Relaxed structures from a DFT study of an O vacancy holding one H in amorphous In-Sn-Zn oxide (In:Sn:Zn = 3:1:2)

They can include metastable forms and reference structures, such as a clean host or a free molecule. Learned potentials proposed many of the starting structures, and made any amorphous part.

A periodic cell (HIn30O84Sn10Zn20, charge +1), relaxed in HSE06:
145
Lattice="12.2943 0 0 0 12.2943 0 0 0 12.2943" pbc="T T T"
O 1.615 0.189 0.001
O 10.846 1.341 0.154
In 10.917 5.181 0.239
O 6.863 10.957 0.23
O 0.793 5.099 0.587
In 4.963 6.539 0.748
O 8.984 8.445 0.719
In 3.455 0.038 0.845
O 7.967 1.86 0.868
O 3.403 2.811 0.931
O 5.664 4.63 0.882
In 5.415 9.599 0.937
O 3.305 10.106 0.883
Zn 8.868 10.425 0.852
In 11.069 8.364 1.024
Zn 1.552 3.321 1.122
O 11.078 10.407 1.116
In 7.718 3.976 1.154
Zn 1.661 6.773 1.159
Zn 6.905 0.382 1.508
O 10.055 3.776 1.594
O 5.051 0.871 1.826
O 6.122 7.921 1.904
O 10.902 6.5 1.972
O 3.399 6.858 2.025
O 0.754 8.397 1.969
Zn 8.065 7.552 2.094
In 10.843 1.962 2.184
O 8.069 5.649 2.43
In 4.699 3.039 2.513
O 11.959 0.29 2.583
In 2.048 9.895 2.713
O 8.943 11.127 2.701
O 0.616 2.824 2.758
O 2.705 11.875 2.841
O 6.647 3.497 3.025
Zn 9.838 5.091 3.029
O 5.266 10.322 3.021
In 11.049 10.82 3.232
O 1.375 6.1 3.585
O 6.842 0.552 3.656
In 1.332 0.938 3.659
In 11.968 7.219 3.674
In 4.717 12.277 3.759
O 9.633 1.65 3.901
O 3.828 4.461 3.858
O 10.627 8.762 3.852
O 3.428 1.836 4.03
Zn 0.745 4.295 4.032
Sn 3.31 6.401 3.984
O 7.801 7.704 4.098
In 6.024 8.777 4.14
O 0.637 10.566 4.221
In 7.08 5.64 4.338
O 2.939 8.698 4.257
O 11.268 5.23 4.359
O 5.254 6.739 4.493
Sn 8.319 11.818 4.457
In 7.549 2.433 4.55
H 2.185 8.443 4.828
O 8.625 4.276 4.862
O 10.204 11.517 5.175
O 7.546 10.236 5.349
In 9.119 8.584 5.443
O 0.287 1.129 5.461
O 5.705 2.795 5.543
Sn 3.714 3.249 5.504
Sn 10.555 1.196 5.673
O 1.751 4.016 5.708
O 4.345 11.664 5.659
Zn 3.689 9.788 5.848
O 8.317 1.033 6.015
Sn 10.223 4.83 6.022
O 2.9 6.672 5.989
Sn 0.34 9.629 6.072
O 9.531 6.648 6.201
O 5.291 8.856 6.213
O 10.931 3.034 6.4
O 6.774 5.689 6.633
Zn 0.875 2.579 6.654
O 10.664 9.135 6.732
In 4.862 6.71 6.798
O 2.941 1.978 6.934
Zn 1.504 5.705 7.004
Zn 6.224 3.831 7.1
O 4.298 4.46 7.103
O 2.449 10.529 7.075
Sn 3.346 0.076 7.251
O 11.828 5.514 7.294
O 7.836 8.318 7.262
In 6.705 10 7.361
Zn 10.177 10.854 7.549
O 10.37 0.643 7.638
O 12.194 11.024 7.633
Zn 11.263 7.462 7.826
O 9.191 4.552 7.93
Sn 8.304 6.501 7.868
In 8.4 1.105 8.231
O 8.364 11.12 8.327
O 4.943 0.02 8.396
Zn 12.19 0.626 8.421
O 6.935 2.634 8.408
O 0.41 2.598 8.515
Zn 3.166 3.829 8.516
In 11.094 3.915 8.653
O 0.58 8.203 8.661
O 4.814 7.28 8.765
O 2.108 0.059 8.911
O 2.115 5.419 8.957
In 1.324 10.184 8.954
O 9.844 7.058 9.057
O 6.022 10.087 9.389
O 7.355 6.057 9.611
In 5.548 1.509 9.746
Zn 4.352 10.972 9.847
O 9.409 2.466 9.861
O 3.64 2.6 9.91
In 7.9 4.029 9.937
Zn 6.158 8.025 9.956
O 3.053 9.556 9.988
In 3.331 7.299 10.13
O 7.366 0.468 10.155
O 0.006 0.663 10.338
Sn 7.715 10.747 10.358
Zn 0.04 8.024 10.472
O 7.864 8.773 10.53
Sn 2.134 1.169 10.578
O 11.591 4.361 10.642
In 1.418 4.953 10.864
O 6.306 3.073 10.969
In 8.989 7.133 10.967
O 0.412 10.022 10.966
O 4.061 0.262 11.081
Zn 11.747 2.409 11.056
O 1.401 2.859 11.415
O 3.527 5.497 11.4
O 9.355 11.382 11.385
In 8.943 1.193 11.501
O 1.715 7.472 11.473
O 11.048 7.173 11.594
O 4.975 8.053 11.615
In 4.478 3.704 11.659
O 8.796 5.084 11.766
Zn 2.15 9.487 11.764
In 11.884 11.72 12.01
